Relaxed structures: Fm-3m PbS(100) on P4/nmm CaHCl(001)

4 cells of PbS(100) on 5 of CaHCl(001), with [01-1] along [120]; the film is strained by +1.3% and +1.3% in the plane and −0.2% along its normal. The learned potential PET-MAD placed the film on the substrate, for up to three pairs of terminations. DFT then relaxed up to 6 Å on each side of the interface, with the rest of the substrate held and the rest of the film rigid, and the same atoms of each slab alone.

The interface (30 Ca, 30 Cl, 30 H, 32 Pb and 32 S atoms), relaxed in r2SCAN+rVV10:
154
Lattice="3.8077 7.6155 0 -7.6155 3.8077 0 0 0 56" pbc="T T F"
Cl -5.71 3.813 6.741
Cl -1.902 3.813 6.741
Cl 1.905 3.813 6.741
Cl -1.902 7.621 6.741
Cl 1.905 7.621 6.741
Ca -3.806 1.907 7.889
Ca 0.002 1.907 7.889
Ca -3.806 5.715 7.889
Ca 0.002 5.715 7.889
Ca -3.806 9.522 7.889
H -0.001 0.002 9.199
H -1.905 1.907 9.198
H -3.809 3.809 9.199
H -0.001 3.809 9.199
H -5.713 5.715 9.198
H -1.905 5.715 9.198
H 1.902 5.715 9.198
H -3.809 7.617 9.199
H -0.001 7.617 9.199
H -1.905 9.523 9.198
Ca -5.714 3.81 10.51
Ca -1.906 3.811 10.51
Ca 1.901 3.81 10.51
Ca -1.906 7.618 10.51
Ca 1.901 7.618 10.51
Cl -3.808 1.904 11.569
Cl 0 1.904 11.569
Cl -3.808 5.712 11.569
Cl 0 5.712 11.569
Cl -3.808 9.519 11.569
Cl -5.712 3.808 13.613
Cl -1.904 3.808 13.613
Cl 1.904 3.808 13.613
Cl -1.904 7.615 13.613
Cl 1.904 7.615 13.613
Ca -3.808 1.904 14.673
Ca 0 1.904 14.673
Ca -3.808 5.712 14.673
Ca 0 5.712 14.673
Ca -3.808 9.519 14.673
H 0 0 15.995
H -1.904 1.904 15.995
H -3.808 3.808 15.995
H 0 3.808 15.995
H -5.712 5.712 15.995
H -1.904 5.712 15.995
H 1.904 5.712 15.995
H -3.808 7.615 15.995
H 0 7.615 15.995
H -1.904 9.519 15.995
Ca -5.712 3.808 17.317
Ca -1.904 3.808 17.317
Ca 1.904 3.808 17.317
Ca -1.904 7.615 17.317
Ca 1.904 7.615 17.317
Cl -3.808 1.904 18.377
Cl 0 1.904 18.377
Cl -3.808 5.712 18.377
Cl 0 5.712 18.377
Cl -3.808 9.519 18.377
Cl -5.712 3.808 20.421
Cl -1.904 3.808 20.421
Cl 1.904 3.808 20.421
Cl -1.904 7.615 20.421
Cl 1.904 7.615 20.421
Ca -3.805 1.902 21.479
Ca -0.005 1.903 21.479
Ca -3.807 5.714 21.479
Ca -0.001 5.711 21.483
Ca -3.808 9.514 21.479
H -1.907 1.902 22.785
H -3.806 3.813 22.786
H -0.005 3.809 22.801
H -5.72 5.711 22.783
H -1.903 5.713 22.805
H 1.901 5.706 22.8
H -3.807 7.613 22.786
H 0.001 7.611 22.804
H -1.895 9.514 22.786
H -3.811 11.412 22.782
Ca -5.714 3.805 24.073
Ca -1.915 3.804 24.105
Ca -5.713 7.603 24.098
Ca -1.905 7.623 24.109
Ca 1.914 7.612 24.101
Cl -3.783 1.937 25.227
Cl -0.029 1.863 25.215
Cl -3.848 5.735 25.224
Cl -3.772 9.491 25.22
Cl 0.002 5.707 25.25
Pb -2.069 1.818 28.535
Pb -5.71 3.813 28.511
Pb -3.943 7.573 28.542
S 1.022 2.726 28.585
S -2.96 4.539 28.58
Pb -0.025 5.67 28.597
S 2.713 6.476 28.587
S -0.922 8.398 28.579
S -1.931 1.774 31.302
S -5.783 3.665 31.256
S -3.832 7.489 31.308
Pb 0.893 2.742 31.357
Pb -2.905 4.643 31.355
S -0.07 5.568 31.381
Pb 2.801 6.557 31.355
Pb -1.021 8.449 31.352
Pb -1.957 1.772 34.425
S 0.899 2.724 34.425
Pb -5.765 3.676 34.425
S -2.909 4.628 34.425
Pb -0.053 5.58 34.425
S 2.803 6.532 34.425
Pb -3.861 7.484 34.425
S -1.005 8.436 34.425
S -1.957 1.772 37.392
Pb 0.899 2.724 37.392
S -5.765 3.676 37.392
Pb -2.909 4.628 37.392
S -0.053 5.58 37.392
Pb 2.803 6.532 37.392
S -3.861 7.484 37.392
Pb -1.005 8.436 37.392
Pb -1.957 1.772 40.359
S 0.899 2.724 40.359
Pb -5.765 3.676 40.359
S -2.909 4.628 40.359
Pb -0.053 5.58 40.359
S 2.803 6.532 40.359
Pb -3.861 7.484 40.359
S -1.005 8.436 40.359
S -1.957 1.772 43.325
Pb 0.899 2.724 43.325
S -5.765 3.676 43.325
Pb -2.909 4.628 43.325
S -0.053 5.58 43.325
Pb 2.803 6.532 43.325
S -3.861 7.484 43.325
Pb -1.005 8.436 43.325
Pb -1.953 1.766 46.43
Pb -5.761 3.67 46.43
Pb -0.049 5.574 46.43
Pb -3.857 7.478 46.43
S 0.912 2.698 46.467
S -2.895 4.601 46.467
S 2.816 6.505 46.467
S -0.991 8.409 46.467
S -1.924 1.691 49.194
Pb 0.867 2.796 49.229
S -5.732 3.595 49.194
Pb -2.941 4.7 49.229
S -0.02 5.499 49.194
Pb 2.77 6.604 49.229
S -3.828 7.402 49.194
Pb -1.037 8.508 49.229

The strained slab of Fm-3m PbS(100) alone (32 Pb and 32 S atoms), relaxed in r2SCAN+rVV10:
64
Lattice="3.8077 7.6155 0 -7.6155 3.8077 0 0 0 34.56" pbc="T T F"
Pb -1.922 1.883 6.928
Pb -5.824 3.578 6.927
Pb -0.11 5.479 6.926
Pb -3.829 7.594 6.927
S 0.78 2.792 6.964
S -2.809 4.567 6.964
S 2.906 6.471 6.964
S -1.119 8.499 6.964
S -1.964 1.768 9.694
Pb 0.891 2.733 9.729
S -5.764 3.686 9.695
Pb -2.922 4.642 9.729
S -0.055 5.587 9.694
Pb 2.791 6.545 9.73
S -3.868 7.479 9.695
Pb -1.015 8.446 9.73
Pb -1.969 1.783 12.83
S 0.887 2.735 12.83
Pb -5.777 3.687 12.83
S -2.921 4.639 12.83
Pb -0.065 5.591 12.83
S 2.791 6.543 12.83
Pb -3.873 7.495 12.83
S -1.017 8.447 12.83
S -1.969 1.783 15.797
Pb 0.887 2.735 15.797
S -5.777 3.687 15.797
Pb -2.921 4.639 15.797
S -0.065 5.591 15.797
Pb 2.791 6.543 15.797
S -3.873 7.495 15.797
Pb -1.017 8.447 15.797
Pb -1.969 1.783 18.763
S 0.887 2.735 18.763
Pb -5.777 3.687 18.763
S -2.921 4.639 18.763
Pb -0.065 5.591 18.763
S 2.791 6.543 18.763
Pb -3.873 7.495 18.763
S -1.017 8.447 18.763
S -1.969 1.783 21.73
Pb 0.887 2.735 21.73
S -5.777 3.687 21.73
Pb -2.921 4.639 21.73
S -0.065 5.591 21.73
Pb 2.791 6.543 21.73
S -3.873 7.495 21.73
Pb -1.017 8.447 21.73
Pb -1.965 1.777 24.834
Pb -5.773 3.681 24.834
Pb -0.061 5.585 24.834
Pb -3.869 7.489 24.834
S 0.9 2.708 24.872
S -2.907 4.612 24.872
S 2.804 6.516 24.872
S -1.003 8.42 24.872
S -1.936 1.702 27.598
Pb 0.855 2.807 27.634
S -5.744 3.606 27.598
Pb -2.953 4.711 27.634
S -0.032 5.509 27.598
Pb 2.758 6.615 27.634
S -3.84 7.413 27.598
Pb -1.049 8.519 27.634
